Relaxed structures from a DFT study of an interstitial N2 molecule in amorphous InGaZnO4

They can include metastable forms and reference structures, such as a clean host or a free molecule. Learned potentials proposed many of the starting structures, and made any amorphous part.

A periodic cell (Ga24In24N2O96Zn24), relaxed in r2SCAN:
170
Lattice="12.747 0 0 0 12.747 0 0 0 12.747" pbc="T T T"
In 8.777 1.826 0.112
O 6.862 2.937 0.097
In 7.084 10.152 0.133
O 9.95 3.536 0.222
O 8.247 12.224 0.237
O 6.814 5.742 0.278
O 10.44 6.915 0.265
O 3.836 6.973 0.253
Zn 5.137 2.063 0.496
O 6.007 8.363 0.542
Ga 10.014 11.486 0.53
In 3.375 11.624 0.634
O 11.281 0.102 0.654
O 9.092 9.602 0.661
In 0.216 3.222 0.771
O 1.02 6.745 1.109
O 1.549 12.62 1.092
Zn 3.897 8.707 1.269
O 12.581 10.303 1.405
O 4.007 0.817 1.497
Zn 7.007 7.14 1.642
Zn 3.394 4.064 1.729
Zn 6.749 4.282 1.754
Zn 10.159 4.008 2.04
O 8.322 1.666 2.142
O 5.092 3.303 2.128
Ga 10.379 6.947 2.084
Zn 12.449 12.211 2.13
O 1.807 2.969 2.197
Ga 2.203 1.134 2.331
O 11.626 2.726 2.328
O 7.058 10.327 2.343
O 3.887 10.444 2.39
In 7.812 12.449 2.442
O 9.684 11.454 2.496
O 11.314 5.497 2.623
O 8.584 7.271 2.685
In 8.998 9.406 2.839
O 8.364 4.42 2.861
O 10.96 8.465 2.931
O 3.451 7.828 2.976
In 1.529 6.877 3.096
Ga 12.413 9.556 3.066
Zn 5.08 1.567 3.165
O 6.196 6.101 3.16
Ga 5.492 10.598 3.283
O 0.6 0.834 3.403
O 3.031 5.208 3.361
O 5.931 12.396 3.563
Ga 4.473 6.452 3.658
O 3.233 1.526 3.946
O 1.123 8.829 3.946
O 12.014 11.127 3.933
Ga 11.953 2.15 4.04
In 8.425 2.572 4.054
Ga 8.016 5.906 4.134
Zn 2.987 9.642 4.148
In 2.308 3.465 4.471
O 8.39 0.298 4.577
O 6.422 2.025 4.603
In 10.095 11.749 4.617
In 11.44 5.257 4.684
O 5.098 9.555 4.721
O 10.269 3.333 4.774
O 0.551 6.287 4.854
O 9.001 9.849 4.854
Zn 0.431 12.349 4.89
O 0.283 3.439 4.988
O 9.68 6.363 4.976
O 2.388 11.518 4.999
O 11.283 0.791 5.105
Ga 6.635 0.176 5.305
Ga 3.226 0.369 5.387
O 7.517 4.562 5.422
O 4.464 6.91 5.424
Zn 5.802 3.666 5.553
O 3.938 3.627 5.77
O 7.355 7.236 5.806
Ga 5.748 8.224 5.835
O 4.877 0.05 6.056
In 0.585 7.922 6.129
In 9.49 8.173 6.064
O 11.551 8.927 6.102
O 2.237 1.345 6.592
Zn 3.744 5.553 6.561
O 2.265 9.085 6.603
Zn 9.717 3.866 6.653
O 10.158 11.676 6.743
O 11.482 4.938 6.843
Zn 1.857 10.912 6.813
O 0.186 12.033 6.815
Ga 0.239 3.83 6.991
O 1.954 4.539 7.029
Ga 7.27 5.689 7.035
O 7.082 12.058 7.005
Zn 11.731 10.507 7.116
N 6.685 2.458 7.168
In 10.976 0.825 7.262
O 5.568 5.016 7.353
O 5.54 8.846 7.539
O 12.604 2.133 7.589
O 9.563 2.215 7.662
Ga 8.604 11.278 7.666
N 7.213 1.756 7.821
In 3.193 2.863 7.807
O 8.444 9.437 7.787
Ga 1.098 0.62 7.981
O 8.615 4.768 7.99
O 10.166 7.212 7.959
In 5.193 12.32 8.05
O 3.425 6.815 8.196
In 3.606 8.907 8.233
O 0.347 7.191 8.259
O 2.247 11.914 8.437
Ga 11.609 5.987 8.488
O 4.562 1.526 8.577
O 7.024 6.796 8.768
Zn 10.009 8.952 8.909
O 0.146 4.496 8.964
O 11.667 9.957 9.024
In 1.827 5.721 9.061
O 11.976 0.306 9.233
In 5.097 5.927 9.183
O 4.615 10.68 9.207
O 1.8 1.833 9.323
In 6.853 8.874 9.277
O 9.367 11.714 9.292
O 3.451 4.331 9.364
In 8.827 2.871 9.523
In 8.916 6.288 9.546
Zn 0.28 8.577 9.714
O 2.151 9.359 9.74
In 12.601 2.509 9.89
O 6.721 3.218 10.007
Ga 11.221 11.534 10.017
O 6.15 0.098 10.089
Ga 5.545 1.854 10.099
Ga 2.078 11.2 10.129
O 10.913 6.021 10.25
O 10.751 3.158 10.275
O 8.864 8.274 10.386
O 5.061 7.869 10.509
O 6.946 10.408 10.741
Zn 8.094 12.246 10.666
Ga 5.2 11.403 10.846
O 8.714 1.299 10.907
O 8.643 4.737 10.931
O 1.976 6.737 10.921
Zn 2.547 1.305 11.052
O 5.321 5.223 11.137
O 0.497 11.336 11.103
Zn 3.715 4.023 11.226
Zn 3.178 8.365 11.197
O 3.266 12.185 11.183
O 4.292 2.161 11.464
Ga 10.59 4.531 11.509
O 12.365 8.406 11.545
Ga 6.961 4.329 11.602
O 10.531 10.819 11.585
O 0.733 1.91 11.856
In 10.25 8.694 11.901
Ga 5.483 6.88 12.147
O 12.364 4.708 12.231
Zn 0.14 0.083 12.313
Zn 12.322 6.637 12.444
Zn 0.674 9.789 12.533
Ga 2.244 6.133 12.636
O 2.678 9.629 12.645
O 2.603 4.344 12.739
O 5.319 11.285 12.666

A periodic cell (Ga24In24N2O96Zn24), relaxed in HSE06:
170
Lattice="12.747 0 0 0 12.747 0 0 0 12.747" pbc="T T T"
In 8.746 1.846 0.119
O 6.851 2.947 0.089
In 7.075 10.155 0.13
O 9.92 3.544 0.222
O 3.83 7.003 0.198
O 8.235 12.222 0.247
O 6.799 5.742 0.267
O 10.442 6.946 0.285
Zn 5.12 2.066 0.489
O 6.017 8.362 0.53
Ga 9.999 11.496 0.523
In 3.382 11.622 0.63
O 11.292 0.076 0.662
O 9.083 9.616 0.654
In 0.214 3.204 0.768
O 1.037 6.716 1.127
O 1.568 12.623 1.087
Zn 3.901 8.71 1.259
O 12.63 10.291 1.434
O 4.014 0.807 1.507
Zn 7.003 7.132 1.636
Zn 3.383 4.063 1.747
Zn 6.74 4.282 1.743
Zn 10.162 4.017 2.034
O 8.302 1.66 2.138
O 5.087 3.295 2.12
Ga 10.366 6.962 2.1
Zn 12.466 12.192 2.127
O 1.802 2.958 2.178
Ga 2.21 1.133 2.328
O 11.633 2.735 2.324
O 7.059 10.33 2.34
O 3.904 10.447 2.389
In 7.819 12.445 2.443
O 9.677 11.455 2.498
O 11.284 5.509 2.643
O 8.575 7.287 2.687
In 8.996 9.417 2.835
O 8.351 4.417 2.862
O 10.951 8.483 2.927
O 3.447 7.81 2.956
In 1.53 6.877 3.108
Ga 12.412 9.554 3.084
Zn 5.079 1.569 3.172
O 6.187 6.109 3.161
Ga 5.502 10.598 3.289
O 0.605 0.829 3.397
O 3.025 5.204 3.384
O 5.949 12.392 3.565
Ga 4.469 6.455 3.666
O 1.13 8.824 3.949
O 12.004 11.124 3.943
O 3.227 1.536 3.953
Ga 11.972 2.147 4.027
In 8.426 2.571 4.038
Ga 8.011 5.905 4.128
Zn 2.983 9.661 4.111
In 2.316 3.465 4.492
O 8.396 0.302 4.568
O 6.437 2.028 4.609
In 10.094 11.755 4.614
In 11.421 5.261 4.691
O 5.101 9.548 4.715
O 10.251 3.339 4.775
O 0.52 6.309 4.849
O 9.02 9.849 4.847
Zn 0.428 12.348 4.885
O 0.296 3.432 4.982
O 9.67 6.377 4.969
O 2.394 11.527 5.003
O 11.281 0.803 5.096
Ga 6.643 0.181 5.3
Ga 3.232 0.376 5.392
O 7.501 4.586 5.419
O 4.459 6.913 5.426
Zn 5.804 3.669 5.555
O 3.941 3.624 5.784
O 7.351 7.253 5.819
Ga 5.741 8.226 5.845
O 4.884 0.049 6.052
In 0.576 7.918 6.145
In 9.494 8.176 6.055
O 11.552 8.921 6.121
O 2.248 1.337 6.606
Zn 3.751 5.553 6.576
Zn 9.714 3.86 6.664
O 2.229 9.082 6.652
O 10.153 11.697 6.737
O 11.488 4.929 6.838
Zn 1.858 10.92 6.809
O 0.183 12.034 6.806
Ga 0.242 3.824 6.989
O 1.954 4.523 7.026
Ga 7.274 5.703 7.031
O 7.087 12.065 6.999
Zn 11.717 10.517 7.118
In 10.98 0.836 7.249
N 6.714 2.471 7.174
O 5.574 5.04 7.361
O 12.608 2.127 7.585
O 5.526 8.834 7.554
O 9.579 2.217 7.691
Ga 8.606 11.282 7.661
N 7.217 1.756 7.819
In 3.188 2.856 7.818
O 8.446 9.446 7.788
Ga 1.092 0.611 7.981
O 8.612 4.783 7.98
O 10.167 7.203 7.95
In 5.209 12.33 8.04
O 3.416 6.815 8.21
In 3.598 8.903 8.243
O 0.343 7.177 8.265
O 2.214 11.904 8.448
Ga 11.61 5.978 8.483
O 4.579 1.53 8.566
O 7.036 6.804 8.779
Zn 10.011 8.934 8.901
O 0.152 4.486 8.957
O 11.659 9.957 9.023
In 1.824 5.713 9.065
O 11.968 0.299 9.221
In 5.101 5.955 9.173
O 4.603 10.706 9.182
O 1.794 1.827 9.319
In 6.865 8.866 9.269
O 9.357 11.719 9.287
O 3.446 4.335 9.352
In 8.848 2.853 9.547
In 8.923 6.279 9.539
Zn 0.281 8.575 9.723
O 2.161 9.354 9.754
In 12.605 2.498 9.878
O 6.747 3.189 10.013
Ga 11.203 11.532 10.005
O 6.15 0.091 10.085
Ga 5.551 1.847 10.094
Ga 2.076 11.193 10.137
O 10.907 5.988 10.234
O 10.767 3.132 10.298
O 8.889 8.26 10.387
O 5.066 7.869 10.497
O 6.935 10.389 10.733
Zn 8.091 12.249 10.665
Ga 5.198 11.394 10.828
O 8.722 1.296 10.932
O 8.648 4.729 10.917
O 1.952 6.718 10.923
Zn 2.55 1.3 11.046
O 5.346 5.232 11.105
O 0.5 11.334 11.108
Zn 3.744 4.033 11.212
Zn 3.17 8.348 11.209
O 3.264 12.181 11.182
O 4.296 2.163 11.45
Ga 10.597 4.516 11.51
Ga 6.968 4.328 11.588
O 12.354 8.407 11.554
O 10.524 10.825 11.581
O 0.725 1.911 11.851
In 10.247 8.704 11.907
Ga 5.491 6.888 12.129
Zn 0.143 0.08 12.315
O 12.347 4.705 12.268
Zn 12.315 6.642 12.481
Zn 0.673 9.794 12.535
Ga 2.247 6.125 12.635
O 2.682 9.641 12.649
O 5.312 11.271 12.645
O 2.65 4.356 12.737
